Relaxed crystal structures

MgMnGe2O6 (P-3m1), relaxed in r2SCAN+U:
{"group": "P-3m1", "cell": {"a": 3.312, "c": 11.294}, "sites": [["Mn", "1a", 0, 0, 0], ["Mg", "1b", 0, 0, 0.5], ["Ge", "2d", "1/3", "2/3", 0.2543], ["O", "2c", 0, 0, 0.2543], ["O", "2d", "1/3", "2/3", 0.0973], ["O", "2d", "1/3", "2/3", 0.4107]]}

BiCuMnGeO6 (Pnma), relaxed in r2SCAN+U:
{"group": "Pnma", "cell": {"a": 11.835, "b": 5.318, "c": 8.049}, "sites": [["Bi", "4c", 0.1073, 0.25, 0.049], ["Mn", "4c", 0.0886, 0.75, 0.6723], ["Cu", "4c", 0.0666, 0.75, 0.3174], ["Ge", "4c", 0.2069, 0.25, 0.4629], ["O", "8d", 0.9882, 0.0117, 0.1928], ["O", "8d", 0.1205, 0.5163, 0.492], ["O", "4c", 0.3297, 0.25, 0.5762], ["O", "4c", 0.24, 0.25, 0.2499]]}

Mg11Mn8Fe2Ge8VO40 (R-3m), relaxed in r2SCAN+U:
{"group": "R-3m", "cell": {"a": 5.93, "c": 72.686}, "sites": [["V", "3a", 0, 0, 0], ["Mn", "18h", 0.1654, 0.8346, 0.0345], ["Mn", "6c", 0, 0, 0.4012], ["Mg", "9d", 0.5, 0, 0.5], ["Mg", "18h", 0.4995, 0.5005, 0.1017], ["Mg", "6c", 0, 0, 0.8009], ["Fe", "6c", 0, 0, 0.6737], ["Ge", "6c", 0, 0, 0.7276], ["Ge", "6c", 0, 0, 0.0777], ["Ge", "6c", 0, 0, 0.126], ["Ge", "6c", 0, 0, 0.4758], ["O", "6c", 0, 0, 0.352], ["O", "6c", 0, 0, 0.7521], ["O", "6c", 0, 0, 0.0533], ["O", "6c", 0, 0, 0.1505], ["O", "6c", 0, 0, 0.4512], ["O", "18h", 0.845, 0.155, 0.0156], ["O", "18h", 0.5075, 0.4925, 0.0517], ["O", "18h", 0.1641, 0.8359, 0.0857], ["O", "18h", 0.8345, 0.1655, 0.118], ["O", "18h", 0.4987, 0.5013, 0.1504]]}

Mg11Mn7Fe2GaRhGe8O40 (R3m), relaxed in r2SCAN+U:
{"group": "R3m", "cell": {"a": 5.909, "c": 73.057}, "sites": [["Ge", "3a", 0, 0, 0], ["Fe", "3a", 0, 0, 0.6731], ["Fe", "3a", 0, 0, 0.3269], ["Mn", "9b", 0.1639, 0.8361, 0.0347], ["Mn", "9b", 0.8358, 0.1642, 0.9653], ["Mn", "3a", 0, 0, 0.8008], ["Rh", "3a", 0, 0, 0.1993], ["Ga", "3a", 0, 0, 0.5256], ["Mg", "3a", 0, 0, 0.4015], ["Mg", "3a", 0, 0, 0.5983], ["Mg", "9b", 0.4994, 0.5006, 0.1013], ["Mg", "9b", 0.5014, 0.4986, 0.8987], ["Mg", "9b", 0.8354, 0.1646, 0.1667], ["Ge", "3a", 0, 0, 0.7276], ["Ge", "3a", 0, 0, 0.2722], ["Ge", "3a", 0, 0, 0.0776], ["Ge", "3a", 0, 0, 0.9227], ["Ge", "3a", 0, 0, 0.1255], ["Ge", "3a", 0, 0, 0.4759], ["Ge", "3a", 0, 0, 0.8731], ["O", "3a", 0, 0, 0.3522], ["O", "3a", 0, 0, 0.6479], ["O", "3a", 0, 0, 0.752], ["O", "3a", 0, 0, 0.2477], ["O", "3a", 0, 0, 0.0533], ["O", "3a", 0, 0, 0.947], ["O", "3a", 0, 0, 0.1498], ["O", "3a", 0, 0, 0.4514], ["O", "3a", 0, 0, 0.8491], ["O", "3a", 0, 0, 0.5507], ["O", "9b", 0.8474, 0.1526, 0.0153], ["O", "9b", 0.1526, 0.8474, 0.9847], ["O", "9b", 0.5043, 0.4957, 0.0523], ["O", "9b", 0.4957, 0.5043, 0.9475], ["O", "9b", 0.167, 0.833, 0.085], ["O", "9b", 0.8346, 0.1654, 0.915], ["O", "9b", 0.8368, 0.1632, 0.1172], ["O", "9b", 0.1638, 0.8362, 0.8821], ["O", "9b", 0.4959, 0.5041, 0.1511], ["O", "9b", 0.4936, 0.5064, 0.8498]]}

Mg11Mn7Fe2GaRhSnGe7O40 (R3m), relaxed in r2SCAN+U:
{"group": "R3m", "cell": {"a": 5.935, "c": 73.222}, "sites": [["Sn", "3a", 0, 0, -0.0001], ["Fe", "3a", 0, 0, 0.6735], ["Fe", "3a", 0, 0, 0.3264], ["Mn", "9b", 0.1669, 0.8331, 0.0354], ["Mn", "9b", 0.8329, 0.1671, 0.9645], ["Mn", "3a", 0, 0, 0.8009], ["Rh", "3a", 0, 0, 0.199], ["Ga", "3a", 0, 0, 0.5254], ["Mg", "3a", 0, 0, 0.4022], ["Mg", "3a", 0, 0, 0.5976], ["Mg", "9b", 0.4995, 0.5005, 0.1016], ["Mg", "9b", 0.5013, 0.4987, 0.8982], ["Mg", "9b", 0.8354, 0.1646, 0.1666], ["Ge", "3a", 0, 0, 0.7281], ["Ge", "3a", 0, 0, 0.2716], ["Ge", "3a", 0, 0, 0.0778], ["Ge", "3a", 0, 0, 0.9223], ["Ge", "3a", 0, 0, 0.1256], ["Ge", "3a", 0, 0, 0.4759], ["Ge", "3a", 0, 0, 0.8729], ["O", "3a", 0, 0, 0.3519], ["O", "3a", 0, 0, 0.648], ["O", "3a", 0, 0, 0.7524], ["O", "3a", 0, 0, 0.2472], ["O", "3a", 0, 0, 0.0536], ["O", "3a", 0, 0, 0.9466], ["O", "3a", 0, 0, 0.1499], ["O", "3a", 0, 0, 0.4515], ["O", "3a", 0, 0, 0.8489], ["O", "3a", 0, 0, 0.5504], ["O", "9b", 0.84, 0.16, 0.0169], ["O", "9b", 0.16, 0.84, 0.9829], ["O", "9b", 0.504, 0.496, 0.053], ["O", "9b", 0.4959, 0.5041, 0.9467], ["O", "9b", 0.1664, 0.8336, 0.0854], ["O", "9b", 0.8352, 0.1648, 0.9145], ["O", "9b", 0.837, 0.163, 0.1174], ["O", "9b", 0.1636, 0.8364, 0.8817], ["O", "9b", 0.4956, 0.5044, 0.1511], ["O", "9b", 0.4937, 0.5063, 0.8496]]}

Mg11Mn7Fe2GaRhTiGe7O40 (R3m), relaxed in r2SCAN+U:
{"group": "R3m", "cell": {"a": 5.925, "c": 72.939}, "sites": [["Ti", "3a", 0, 0, 0], ["Fe", "3a", 0, 0, 0.6736], ["Fe", "3a", 0, 0, 0.3264], ["Mn", "9b", 0.1659, 0.8341, 0.0348], ["Mn", "9b", 0.8339, 0.1661, 0.9652], ["Mn", "3a", 0, 0, 0.8008], ["Rh", "3a", 0, 0, 0.1993], ["Ga", "3a", 0, 0, 0.5256], ["Mg", "3a", 0, 0, 0.4017], ["Mg", "3a", 0, 0, 0.5982], ["Mg", "9b", 0.4994, 0.5006, 0.1013], ["Mg", "9b", 0.5013, 0.4987, 0.8987], ["Mg", "9b", 0.8354, 0.1646, 0.1667], ["Ge", "3a", 0, 0, 0.7277], ["Ge", "3a", 0, 0, 0.2722], ["Ge", "3a", 0, 0, 0.0775], ["Ge", "3a", 0, 0, 0.9228], ["Ge", "3a", 0, 0, 0.1255], ["Ge", "3a", 0, 0, 0.4759], ["Ge", "3a", 0, 0, 0.8731], ["O", "3a", 0, 0, 0.3519], ["O", "3a", 0, 0, 0.6481], ["O", "3a", 0, 0, 0.7521], ["O", "3a", 0, 0, 0.2476], ["O", "3a", 0, 0, 0.0531], ["O", "3a", 0, 0, 0.9472], ["O", "3a", 0, 0, 0.1499], ["O", "3a", 0, 0, 0.4513], ["O", "3a", 0, 0, 0.849], ["O", "3a", 0, 0, 0.5507], ["O", "9b", 0.8439, 0.1561, 0.0159], ["O", "9b", 0.1562, 0.8438, 0.9841], ["O", "9b", 0.5042, 0.4958, 0.0525], ["O", "9b", 0.4957, 0.5043, 0.9474], ["O", "9b", 0.1666, 0.8334, 0.085], ["O", "9b", 0.835, 0.165, 0.915], ["O", "9b", 0.8369, 0.1631, 0.1172], ["O", "9b", 0.1637, 0.8363, 0.8821], ["O", "9b", 0.4957, 0.5043, 0.1511], ["O", "9b", 0.4936, 0.5064, 0.8498]]}

Mg11Ni2Mn7Ge10O40 (R-3m), relaxed in r2SCAN+U:
{"group": "R-3m", "cell": {"a": 5.899, "c": 72.632}, "sites": [["Mn", "3a", 0, 0, 0], ["Mn", "18h", 0.1668, 0.8332, 0.0348], ["Ni", "6c", 0, 0, 0.801], ["Mg", "6c", 0, 0, 0.4022], ["Mg", "9d", 0.5, 0, 0.5], ["Mg", "18h", 0.5003, 0.4997, 0.1019], ["Ge", "6c", 0, 0, 0.6752], ["Ge", "6c", 0, 0, 0.7279], ["Ge", "6c", 0, 0, 0.0777], ["Ge", "6c", 0, 0, 0.1263], ["Ge", "6c", 0, 0, 0.4755], ["O", "6c", 0, 0, 0.3493], ["O", "6c", 0, 0, 0.7524], ["O", "6c", 0, 0, 0.0532], ["O", "6c", 0, 0, 0.1508], ["O", "6c", 0, 0, 0.4511], ["O", "18h", 0.8284, 0.1716, 0.0172], ["O", "18h", 0.5027, 0.4973, 0.0529], ["O", "18h", 0.1661, 0.8339, 0.0855], ["O", "18h", 0.8349, 0.1651, 0.1181], ["O", "18h", 0.4984, 0.5016, 0.1504]]}

Mg11Ni2Mn7Ge10O40 (R-3m), relaxed in r2SCAN:
{"group": "R-3m", "cell": {"a": 5.892, "c": 72.549}, "sites": [["Mn", "3a", 0, 0, 0], ["Mn", "18h", 0.4989, 0.5011, 0.0995], ["Ni", "6c", 0, 0, 0.3992], ["Mg", "6c", 0, 0, 0.8001], ["Mg", "9d", 0.5, 0, 0.5], ["Mg", "18h", 0.1678, 0.8322, 0.0329], ["Ge", "6c", 0, 0, 0.675], ["Ge", "6c", 0, 0, 0.7239], ["Ge", "6c", 0, 0, 0.073], ["Ge", "6c", 0, 0, 0.1259], ["Ge", "6c", 0, 0, 0.4758], ["O", "6c", 0, 0, 0.3496], ["O", "6c", 0, 0, 0.7483], ["O", "6c", 0, 0, 0.0485], ["O", "6c", 0, 0, 0.1505], ["O", "6c", 0, 0, 0.4513], ["O", "18h", 0.8299, 0.1701, 0.0169], ["O", "18h", 0.5002, 0.4998, 0.0493], ["O", "18h", 0.1634, 0.8366, 0.0816], ["O", "18h", 0.8362, 0.1638, 0.1174], ["O", "18h", 0.4997, 0.5003, 0.1503]]}

Mg11Ni2Mn7Ge10O40 (R-3m), relaxed in r2SCANh:
{"group": "R-3m", "cell": {"a": 5.879, "c": 72.403}, "sites": [["Mn", "3a", 0, 0, 0], ["Mn", "18h", 0.4991, 0.5009, 0.0996], ["Ni", "6c", 0, 0, 0.3991], ["Mg", "6c", 0, 0, 0.8002], ["Mg", "9d", 0.5, 0, 0.5], ["Mg", "18h", 0.1677, 0.8323, 0.0329], ["Ge", "6c", 0, 0, 0.675], ["Ge", "6c", 0, 0, 0.7238], ["Ge", "6c", 0, 0, 0.0731], ["Ge", "6c", 0, 0, 0.126], ["Ge", "6c", 0, 0, 0.4758], ["O", "6c", 0, 0, 0.3495], ["O", "6c", 0, 0, 0.7482], ["O", "6c", 0, 0, 0.0487], ["O", "6c", 0, 0, 0.1505], ["O", "6c", 0, 0, 0.4514], ["O", "18h", 0.8294, 0.1706, 0.0169], ["O", "18h", 0.5005, 0.4995, 0.0493], ["O", "18h", 0.1631, 0.8369, 0.0816], ["O", "18h", 0.8365, 0.1635, 0.1175], ["O", "18h", 0.4994, 0.5006, 0.1503]]}
